Relaxed structures: P63/mmc InGaO3(0001) on Pnma Tl2BeF4(100)

6 cells of InGaO3(0001) on 1 of Tl2BeF4(100), with [01-10] along [010]; the film is strained by +2.2% and −0.4% in the plane and −0.8% along its normal. The learned potential PET-MAD placed the film on the substrate, for up to three pairs of terminations. DFT then relaxed up to 6 Å on each side of the interface, with the rest of the substrate held and the rest of the film rigid, and the same atoms of each slab alone.

The interface (10 Be, 40 F, 18 Ga, 18 In, 54 O and 20 Tl atoms), relaxed in r2SCAN+rVV10:
160
Lattice="5.7316 0 0 0 10.1866 0 0 0 51.84" pbc="T T F"
Tl 4.237 3.011 6.75
F 4.297 6.344 7.344
F 2.814 1.421 8.105
F 0.285 1.886 8.093
Tl 4.283 8.884 8.127
F 1.147 9.668 8.305
Be 1.417 0.964 8.668
Be 4.277 5.874 8.781
F 4.255 4.3 8.881
F 3.03 6.42 9.544
Tl 1.407 4.274 9.643
F 5.532 6.395 9.557
F 1.444 1.12 10.22
Tl 4.3 1.88 10.569
Tl 1.422 8.328 10.707
F 4.301 9.255 11.056
Tl 4.292 6.07 12.104
F 0.168 3.583 12.182
F 2.7 3.581 12.186
F 1.431 5.744 12.275
Be 4.299 9.357 12.601
Be 1.433 4.264 12.771
F 4.299 0.654 13.102
F 3.027 8.681 13.184
F 5.571 8.681 13.184
Tl 1.433 0.926 13.331
F 1.433 4.175 14.314
Tl 4.299 3.152 14.485
Tl 1.433 7.035 14.686
F 4.299 6.012 14.857
Tl 4.299 9.261 15.841
F 0.161 1.505 15.987
F 2.705 1.505 15.987
F 1.433 9.533 16.069
Be 4.299 5.923 16.4
Be 1.433 0.83 16.57
F 4.299 4.439 16.901
F 3.027 6.598 16.983
F 5.571 6.598 16.983
Tl 1.433 4.167 17.13
F 1.433 0.918 18.113
Tl 4.299 1.942 18.284
Tl 1.433 8.245 18.485
F 4.299 9.268 18.656
Tl 4.299 6.019 19.64
F 0.161 3.588 19.786
F 2.705 3.588 19.786
F 1.433 5.747 19.868
Be 4.299 9.357 20.199
Be 1.433 4.261 20.374
F 4.283 0.676 20.667
F 5.591 8.692 20.729
F 3.03 8.682 20.778
Tl 1.51 0.987 20.899
F 1.41 4.164 21.894
Tl 1.382 6.991 22.343
Tl 4.404 3.202 22.358
F 3.88 5.948 22.53
Tl 4.524 9.573 23.361
F 2.81 1.38 23.633
Be 4.12 5.993 24.028
F 1.502 9.459 24.073
F 0.334 1.542 24.169
F 5.573 5.664 24.342
Be 1.628 0.744 24.37
F 3.594 7.38 24.585
F 3.193 4.902 24.786
F 1.964 0.99 25.978
O 4.225 9.574 26.029
O 4.295 2.764 26.149
Tl 0.92 3.336 26.068
Tl 0.941 7.013 26.328
Ga 3.767 1.052 26.614
Ga 3.775 4.483 26.586
Ga 3.66 7.933 26.572
O 4.442 6.23 26.724
O 3.531 1.078 28.438
O 3.442 4.401 28.405
O 3.441 7.974 28.429
O 0.628 2.779 28.503
O 0.628 9.512 28.545
O 0.723 6.162 28.555
In 4.472 6.178 29.415
In 1.552 1.047 29.452
In 4.479 2.763 29.572
In 1.565 4.452 29.587
In 1.571 7.892 29.62
In 4.498 9.567 29.572
O 2.552 2.75 30.545
O 2.601 6.164 30.54
O 5.394 1.085 30.578
O 5.351 4.489 30.553
O 5.349 7.826 30.573
O 2.576 9.592 30.565
O 1.625 1.073 32.501
Ga 5.428 1.073 32.501
Ga 2.563 2.771 32.501
O 4.49 2.771 32.501
O 1.625 4.468 32.501
Ga 5.428 4.468 32.501
Ga 2.563 6.166 32.501
O 4.49 6.166 32.501
O 1.625 7.864 32.501
Ga 5.428 7.864 32.501
Ga 2.563 9.562 32.501
O 4.49 9.562 32.501
O 5.41 1.073 34.448
O 2.544 2.77 34.448
O 5.41 4.468 34.448
O 2.544 6.166 34.448
O 5.41 7.864 34.448
O 2.544 9.561 34.448
In 1.597 1.072 35.485
In 4.463 2.77 35.485
In 1.597 4.468 35.485
In 4.463 6.166 35.485
In 1.597 7.863 35.485
In 4.463 9.561 35.485
O 3.515 1.071 36.521
O 0.649 2.769 36.521
O 3.515 4.467 36.521
O 0.649 6.165 36.521
O 3.515 7.863 36.521
O 0.649 9.56 36.521
O 1.567 1.07 38.47
Ga 3.494 1.071 38.469
Ga 0.629 2.768 38.469
O 4.433 2.768 38.47
O 1.567 4.465 38.47
Ga 3.494 4.466 38.469
Ga 0.629 6.164 38.469
O 4.433 6.163 38.47
O 1.567 7.861 38.47
Ga 3.494 7.862 38.469
Ga 0.629 9.559 38.469
O 4.433 9.559 38.47
O 3.497 1.069 40.449
O 0.671 2.769 40.382
O 3.497 4.465 40.449
O 0.671 6.164 40.382
O 3.497 7.86 40.449
O 0.671 9.56 40.382
In 1.561 1.07 41.372
In 1.561 4.466 41.372
In 1.561 7.861 41.372
In 4.516 2.769 41.519
In 4.516 6.164 41.519
In 4.516 9.56 41.519
O 5.455 1.072 42.46
O 5.455 4.467 42.46
O 5.455 7.863 42.46
O 2.511 2.769 42.557
O 2.511 6.164 42.557
O 2.511 9.56 42.557
Ga 2.193 2.768 44.347
Ga 2.193 6.164 44.347
Ga 2.193 9.559 44.347
O 2.135 1.071 45.01
O 2.135 4.466 45.01
O 2.135 7.862 45.01

The strained slab of P63/mmc InGaO3(0001) alone (18 Ga, 18 In and 54 O atoms), relaxed in r2SCAN+rVV10:
90
Lattice="5.7316 0 0 0 10.1866 0 0 0 33.6" pbc="T T F"
O 3.932 2.767 7.3
O 3.931 6.163 7.3
O 3.932 9.559 7.3
Ga 3.878 1.07 7.956
Ga 3.878 4.465 7.957
Ga 3.878 7.861 7.956
O 3.53 1.07 9.735
O 3.53 4.466 9.736
O 3.53 7.861 9.735
O 0.581 2.768 9.82
O 0.581 6.164 9.82
O 0.581 9.56 9.82
In 1.525 1.071 10.767
In 1.525 4.466 10.767
In 1.525 7.862 10.767
In 4.479 2.768 10.92
In 4.479 6.164 10.92
In 4.479 9.559 10.92
O 2.541 2.768 11.837
O 2.541 6.164 11.837
O 2.541 9.56 11.837
O 5.372 1.071 11.906
O 5.372 4.466 11.906
O 5.372 7.862 11.906
O 1.613 1.072 13.816
Ga 5.417 1.072 13.816
Ga 2.551 2.77 13.816
O 4.479 2.77 13.816
O 1.613 4.468 13.816
Ga 5.417 4.468 13.816
Ga 2.551 6.165 13.816
O 4.479 6.165 13.816
O 1.613 7.863 13.816
Ga 5.417 7.863 13.816
Ga 2.551 9.561 13.816
O 4.479 9.561 13.816
O 5.399 1.072 15.764
O 2.533 2.769 15.764
O 5.399 4.467 15.764
O 2.533 6.165 15.764
O 5.399 7.863 15.764
O 2.533 9.561 15.764
In 1.585 1.072 16.801
In 4.451 2.769 16.801
In 1.585 4.467 16.801
In 4.451 6.165 16.801
In 1.585 7.863 16.801
In 4.451 9.56 16.801
O 3.503 1.071 17.837
O 0.637 2.768 17.837
O 3.503 4.466 17.837
O 0.637 6.164 17.837
O 3.503 7.862 17.837
O 0.637 9.559 17.837
O 1.556 1.069 19.785
Ga 3.483 1.07 19.784
Ga 0.617 2.768 19.784
O 4.422 2.767 19.785
O 1.556 4.465 19.785
Ga 3.483 4.465 19.784
Ga 0.617 6.163 19.784
O 4.422 6.162 19.785
O 1.556 7.86 19.785
Ga 3.483 7.861 19.784
Ga 0.617 9.559 19.784
O 4.422 9.558 19.785
O 0.66 2.768 21.697
O 0.66 6.163 21.697
O 0.66 9.559 21.697
O 3.486 1.069 21.765
O 3.486 4.464 21.765
O 3.486 7.86 21.765
In 1.55 1.069 22.688
In 1.55 4.465 22.688
In 1.55 7.861 22.688
In 4.504 2.768 22.834
In 4.504 6.163 22.834
In 4.504 9.559 22.834
O 5.444 1.071 23.775
O 5.444 4.466 23.775
O 5.444 7.862 23.775
O 2.5 2.768 23.872
O 2.5 6.164 23.872
O 2.5 9.559 23.872
Ga 2.181 2.768 25.663
Ga 2.181 6.163 25.663
Ga 2.181 9.559 25.663
O 2.124 1.07 26.326
O 2.124 4.465 26.326
O 2.124 7.861 26.326
